Relaxed structures: P4/nmm PbBrF(001) on F-43m ZnTe(100)

2 cells of PbBrF(001) on 2 of ZnTe(100), with [1-10] along [001]; the film is strained by +3.1% and +3.1% in the plane and −4.7% along its normal. The learned potential PET-MAD placed the film on the substrate, for up to three pairs of terminations. DFT then relaxed up to 6 Å on each side of the interface, with the rest of the substrate held and the rest of the film rigid, and the same atoms of each slab alone.

The interface (12 Br, 12 F, 12 Pb, 12 Te and 12 Zn atoms), relaxed in r2SCAN+rVV10:
60
Lattice="4.303 4.303 0 -4.303 4.303 0 0 0 51.2" pbc="T T F"
Zn -0.003 0.005 6.889
Te 0.002 2.439 6.936
Te 0.004 6.177 6.933
Zn -2.15 2.154 8.528
Zn -2.147 6.455 8.526
Te -2.165 4.304 10.063
Te 2.165 4.303 10.063
Zn 0 0 11.588
Zn 0 4.303 11.588
Te 0 2.151 13.109
Te 0 6.455 13.109
Zn -2.151 2.151 14.631
Zn 2.151 2.151 14.631
Te -2.151 4.303 16.152
Te 2.151 4.303 16.152
Zn 0 0 17.673
Zn 0 4.303 17.673
Te -0.003 2.167 19.193
Te -0.002 6.439 19.193
Zn 2.148 2.15 20.724
Zn 2.148 6.452 20.725
Te -2.425 4.301 22.264
Te 2.416 4.3 22.265
Zn -0.005 4.3 22.801
Br -0.006 2.288 24.771
Br -0.005 6.309 24.773
Pb -2.164 4.297 25.892
Pb 2.146 4.296 25.895
F 2.145 2.146 27.278
F -0.006 4.297 27.307
F 4.297 4.297 27.254
F 2.146 6.45 27.277
Pb -0.008 2.15 28.662
Pb -0.008 6.443 28.662
Br -2.157 4.297 29.792
Br 2.146 4.297 29.792
Br -0.006 2.146 31.972
Br -0.006 6.449 31.972
Pb -2.158 4.296 33.098
Pb 2.145 4.296 33.098
F -0.007 4.297 34.482
F 4.296 4.297 34.482
F -2.157 6.448 34.482
F 2.146 6.448 34.482
Pb -0.006 2.145 35.864
Pb -0.006 6.448 35.864
Br -2.157 4.297 36.988
Br 2.146 4.297 36.988
Br -0.006 2.146 39.168
Br -0.006 6.449 39.168
Pb -2.165 4.293 40.312
Pb 2.138 4.293 40.312
F -0.007 4.305 41.697
F 4.296 4.305 41.697
F -2.15 6.448 41.699
F 2.153 6.448 41.699
Pb -0.042 2.118 43.093
Pb -0.042 6.421 43.093
Br -2.137 4.319 44.295
Br 2.166 4.319 44.295

The strained slab of P4/nmm PbBrF(001) alone (12 Br, 12 F and 12 Pb atoms), relaxed in r2SCAN+rVV10:
36
Lattice="4.303 4.303 0 -4.303 4.303 0 0 0 33.6" pbc="T T F"
Br 0.062 2.174 7.022
Br 0.062 6.475 7.022
Pb -2.268 4.245 8.218
Pb 2.034 4.244 8.218
F 2.137 2.154 9.603
F -4.288 4.291 9.6
F 0.014 4.292 9.6
F 2.136 6.458 9.603
Pb -0.038 2.132 10.982
Pb -0.038 6.435 10.983
Br -2.156 4.295 12.12
Br 2.146 4.295 12.12
Br -0.005 2.143 14.3
Br -0.005 6.446 14.3
Pb -2.157 4.294 15.425
Pb 2.146 4.294 15.425
F -0.006 4.295 16.81
F -2.156 6.445 16.81
F 2.147 6.445 16.81
F -0.006 8.598 16.81
Pb -0.006 2.143 18.192
Pb -0.006 6.446 18.192
Br -2.156 4.295 19.316
Br 2.146 4.295 19.316
Br -0.005 2.143 21.496
Br -0.005 6.446 21.496
Pb -2.164 4.29 22.64
Pb 2.139 4.29 22.64
F -0.006 4.302 24.025
F 4.297 4.302 24.025
F -2.149 6.446 24.027
F 2.154 6.446 24.027
Pb -0.041 2.115 25.421
Pb -0.041 6.418 25.421
Br -2.136 4.316 26.623
Br 2.167 4.316 26.623

The interface (12 Br, 12 F, 12 Pb, 12 Te and 12 Zn atoms), relaxed in r2SCAN+rVV10:
60
Lattice="4.303 4.303 0 -4.303 4.303 0 0 0 56" pbc="T T F"
Te 0.006 6.438 7.582
Zn -1.569 6.461 9.509
Zn 1.576 6.464 9.514
Te -2.152 4.312 10.905
Te 2.153 4.307 10.903
Zn 0 0.021 12.444
Zn 0.001 4.281 12.441
Te 0 2.151 13.955
Te 0 6.455 13.955
Zn -2.151 2.151 15.476
Zn 2.151 2.151 15.476
Te -2.151 4.303 16.998
Te 2.151 4.303 16.998
Zn 0 0 18.519
Zn 0 4.303 18.519
Te 0 2.151 20.04
Te 0 6.455 20.04
Zn 2.138 6.453 21.541
Zn -2.129 6.453 21.571
Te -2.207 4.281 23.091
Te 2.095 4.322 23.091
Zn -0.091 0.542 24.511
Zn -0.091 3.757 24.512
Te 0.401 2.148 26.348
Br -2.349 4.228 28.832
Br 1.955 4.362 28.83
Pb -0.396 2.135 29.936
Pb -0.319 6.438 30.057
F 1.933 2.14 31.385
F -0.265 4.317 31.383
F 4.037 4.27 31.38
F 1.893 6.443 31.382
Pb -2.441 4.311 32.758
Pb 1.863 4.27 32.758
Br -0.252 2.141 33.889
Br -0.252 6.444 33.889
Br -2.403 4.293 36.069
Br 1.9 4.293 36.069
Pb -0.252 2.14 37.195
Pb -0.252 6.443 37.195
F 1.899 2.141 38.579
F -0.251 4.292 38.579
F 4.051 4.292 38.579
F 1.899 6.444 38.579
Pb -2.404 4.292 39.961
Pb 1.899 4.292 39.961
Br -0.252 2.141 41.085
Br -0.252 6.444 41.085
Br -2.403 4.293 43.265
Br 1.9 4.293 43.265
Pb -0.259 2.136 44.409
Pb -0.259 6.439 44.409
F 1.899 2.148 45.794
F -0.245 4.292 45.796
F 4.058 4.292 45.796
F 1.899 6.451 45.794
Pb -2.44 4.264 47.19
Pb 1.863 4.264 47.19
Br -0.232 2.162 48.392
Br -0.232 6.465 48.392
